Computed properties of SrCaCdI6 (P312)

SrCaCdI6 was built from Ca2CdI6 (P-31m; itself a constructed crystal) by replacing 50% of the Ca by Sr in an ordered pattern.

We optimised the atoms and lattice with plane-wave HSE06+D3 in VASP, keeping the symmetry. For comparison we relaxed it with r2SCAN+D3(BJ) (our DFT code) and the machine-learned potential PET-OMat-S+D3(BJ).

Computing times, on virtual CPUs of a shared AMD EPYC server
Method | k-points | One run
HSE06+D3 (VASP) | 2×2×2 | not given
r2SCAN+D3(BJ) (our DFT code) | 4×4×4 | 78 s on 1 CPU
mBEEF (VASP) | 4×4×4 | not given
r2SCAN+D4 (VASP) | 4×4×4 | not given
PBE0 (VASP) | 2×2×2 | not given
HSE06+BSE (VASP) | 4×4×4 | not given
PET-OMat-S+D3(BJ) | n/a | under 1 s on 1 CPU
One run is the wall time to compute the 9-atom cell from scratch, at fixed geometry with those k-points, plus any analysis of its bands, orbitals and charges, which differs between methods. Semilocal runs correct the energies, forces and stresses of HSE06+D3 (VASP) for a coarse k-mesh, and a single run's time leaves them out. The time of a method with +BSE in its name includes its semilocal bands and screening, but not the run whose gap it borrows.

Spin-orbit coupling is left out of the properties listed below, though the crystal holds I. The formation energy's elemental references include the I2 molecule. HSE06+D3 (VASP): In tests on layered crystals, this functional mostly had a layer's own lattice within 1%, but put the layers 2 to 3% too far apart. The HSE06+D3 k-mesh is coarse, which can put its gap about 0.05 eV off.

Property | HSE06+D3 | r2SCAN+D3(BJ) | PET-OMat-S+D3(BJ)
Band gap (eV) | 3.55 | 2.92 | n/a
Formation energy (eV/atom) | n/a | −1.742 | −1.599
Volume per atom (Å³) | 42.46 | 41.07 | 40.08
Bulk modulus (GPa) | n/a | n/a | 14

In HSE06+D3 the gap is direct; the valence edge is mainly I p; the conduction edge is mainly Cd s and I p. rVV10 in the program Quantum ESPRESSO disagrees on the band gap, giving 1.99 eV. Excitons were added by the Bethe-Salpeter equation (HSE06+BSE, in VASP), on r2SCAN bands moved rigidly to the gap of HSE06+D3. In tests, such excitons' binding energies lay 10 to 90% above those of published calculations. The ions are held still. In a polar crystal their screening weakens the real binding, at times severalfold if it is well under 1 eV. The equation's k-mesh and limited bands can put its refractive index 5% off, or 10% near the absorption edge. HSE06's gap is often 1 to 3 eV too narrow in a wide-gap crystal, and about 1 eV in a thin film, which puts the excitons too low by as much, and an index up to 15% too high. In HSE06+BSE, the lowest direct exciton's binding energy is 0.60 eV, the lowest bright exciton's energy is 2.95 eV and the mean refractive index at 589 nm is 2.20. The binding energy counts from the smallest direct gap, and that exciton is bright.

At 0 K, HSE06+D3 finds no imaginary vibration at the zone centre, though LDA in our DFT code finds a vibration that is very soft or unstable.

The crystal is trigonal (P312). Its primitive cell in JSON:
{"lattice_angstrom": [[7.8352, 0.0, 0.0], [-3.9176, 6.7855, 0.0], [0.0, 0.0, 7.1879]], "species": ["Sr", "Ca", "Cd", "I", "I", "I", "I", "I", "I"], "fractional": [[0.3333, 0.6667, 0.0], [0.6667, 0.3333, 0.0], [0.0, 0.0, 0.0], [0.322, 0.0128, 0.2442], [0.6909, 0.0128, 0.7558], [0.9872, 0.3091, 0.2442], [0.9872, 0.678, 0.7558], [0.6909, 0.678, 0.2442], [0.322, 0.3091, 0.7558]]}